Relaxed structures: BaSc4Al5

Films of BaSc4Al5 were cut with (110) or (101) faces. Each has the bulk's composition, and bare surfaces. Indices refer to the conventional cell of the ordered crystal (P4/mmm). The in-plane lattice was held at the bulk's, and all atoms relaxed.

The (110) surface of BaSc4Al5 (P4/mmm), 9.8 Å film, relaxed in r2SCAN:
40
Lattice="17.8503 0 0 0 4.9301 0 0 0 20.3273" pbc="T T F"
Ba 0 2.465 5.732
Sc 4.111 2.465 6.12
Sc 13.739 2.465 6.12
Sc 7.277 2.465 6.374
Sc 10.574 2.465 6.374
Al 2.622 0 6.619
Al 5.595 0 6.65
Al 12.255 0 6.65
Al 15.228 0 6.619
Al 8.925 0 6.731
Al 2.443 2.465 8.486
Al 15.408 2.465 8.486
Al 5.523 2.465 8.661
Al 12.327 2.465 8.661
Al 8.925 2.465 8.763
Ba 0 0 9.04
Sc 7.206 0 9.141
Sc 10.644 0 9.141
Sc 3.929 0 9.182
Sc 13.922 0 9.182
Sc 3.929 2.465 11.146
Sc 13.922 2.465 11.146
Sc 7.206 2.465 11.186
Sc 10.644 2.465 11.186
Ba 0 2.465 11.287
Al 8.925 0 11.564
Al 5.523 0 11.667
Al 12.327 0 11.667
Al 2.443 0 11.841
Al 15.408 0 11.841
Al 8.925 2.465 13.597
Al 2.622 2.465 13.708
Al 5.595 2.465 13.678
Al 12.255 2.465 13.678
Al 15.228 2.465 13.708
Sc 7.277 0 13.954
Sc 10.574 0 13.954
Sc 4.111 0 14.207
Sc 13.739 0 14.207
Ba 0 0 14.596

The (110) surface of BaSc4Al5 (P4/mmm), 9.8 Å film, relaxed in PBEsol:
40
Lattice="17.66 0 0 0 4.8773 0 0 0 20.3273" pbc="T T F"
Ba 0 2.439 5.798
Sc 4.04 2.439 6.165
Sc 13.62 2.439 6.165
Sc 7.194 2.439 6.379
Sc 10.466 2.439 6.379
Al 2.558 0 6.67
Al 5.533 0 6.696
Al 12.127 0 6.696
Al 15.102 0 6.67
Al 8.83 0 6.762
Al 2.383 2.439 8.51
Al 15.277 2.439 8.51
Al 5.477 2.439 8.665
Al 8.83 2.439 8.749
Al 12.183 2.439 8.665
Ba 0 0 9.071
Sc 3.881 0 9.204
Sc 7.137 0 9.163
Sc 10.524 0 9.163
Sc 13.779 0 9.204
Sc 3.881 2.439 11.123
Sc 13.779 2.439 11.123
Sc 7.137 2.439 11.164
Sc 10.524 2.439 11.164
Ba 0 2.439 11.257
Al 8.83 0 11.578
Al 5.477 0 11.662
Al 12.183 0 11.662
Al 2.383 0 11.818
Al 15.277 0 11.818
Al 5.533 2.439 13.631
Al 8.83 2.439 13.565
Al 12.127 2.439 13.631
Al 2.558 2.439 13.657
Al 15.102 2.439 13.657
Sc 7.194 0 13.948
Sc 10.466 0 13.948
Sc 4.04 0 14.162
Sc 13.62 0 14.162
Ba 0 0 14.529

The (101) surface of BaSc4Al5 (P4/mmm), 13.6 Å film, relaxed in r2SCAN:
40
Lattice="18.1875 0 0 0 3.4861 0 0 0 25.9394" pbc="T T F"
Al 2.514 1.743 6.546
Sc 10.167 0 6.793
Sc 13.39 0 7.088
Ba 17.723 0 7.237
Al 5.28 1.743 7.546
Al 8.255 1.743 7.857
Sc 3.329 0 8.613
Al 11.62 1.743 8.608
Al 14.892 1.743 8.709
Sc 6.547 0 9.398
Al 1.329 1.743 9.784
Sc 9.671 0 10.016
Sc 13.151 0 10.442
Al 4.547 1.743 10.61
Ba 16.781 0 11.1
Al 7.662 1.743 11.452
Sc 2.521 0 11.865
Al 11.243 1.743 11.895
Al 14.053 1.743 12.579
Sc 5.643 0 12.706
Sc 9.175 0 13.233
Al 0.765 1.743 13.36
Al 3.575 1.743 14.044
Sc 12.297 0 14.074
Al 7.156 1.743 14.487
Ba 16.225 0 14.84
Al 10.271 1.743 15.329
Sc 1.667 0 15.498
Sc 5.147 0 15.923
Al 13.489 1.743 16.155
Sc 8.271 0 16.542
Al 18.114 1.743 17.23
Sc 11.49 0 17.326
Al 3.199 1.743 17.331
Al 6.563 1.743 18.082
Al 9.538 1.743 18.393
Ba 15.283 0 18.702
Sc 1.428 0 18.852
Sc 4.651 0 19.147
Al 12.304 1.743 19.394

The (101) surface of BaSc4Al5 (P4/mmm), 13.6 Å film, relaxed in PBEsol:
40
Lattice="17.9936 0 0 0 3.4488 0 0 0 25.9394" pbc="T T F"
Al 2.417 1.724 6.629
Sc 10.1 0 6.841
Sc 13.284 0 7.16
Ba 17.485 0 7.322
Al 5.201 1.724 7.569
Al 8.171 1.724 7.888
Sc 3.266 0 8.668
Al 11.515 1.724 8.663
Al 14.752 1.724 8.81
Sc 6.467 0 9.417
Al 1.266 1.724 9.82
Sc 9.567 0 10.034
Sc 13.011 0 10.497
Al 4.492 1.724 10.646
Ba 16.602 0 11.141
Al 7.584 1.724 11.447
Sc 2.474 0 11.878
Al 11.103 1.724 11.91
Al 13.948 1.724 12.6
Sc 5.592 0 12.711
Sc 9.068 0 13.228
Al 0.713 1.724 13.34
Al 3.557 1.724 14.03
Sc 12.186 0 14.062
Al 7.077 1.724 14.493
Ba 16.052 0 14.798
Al 10.168 1.724 15.294
Sc 1.649 0 15.443
Sc 5.093 0 15.905
Al 13.395 1.724 16.119
Sc 8.194 0 16.523
Al 17.901 1.724 17.129
Sc 11.394 0 17.271
Al 3.145 1.724 17.276
Al 6.489 1.724 18.051
Al 9.459 1.724 18.371
Ba 15.169 0 18.617
Sc 1.377 0 18.779
Sc 4.56 0 19.099
Al 12.243 1.724 19.31
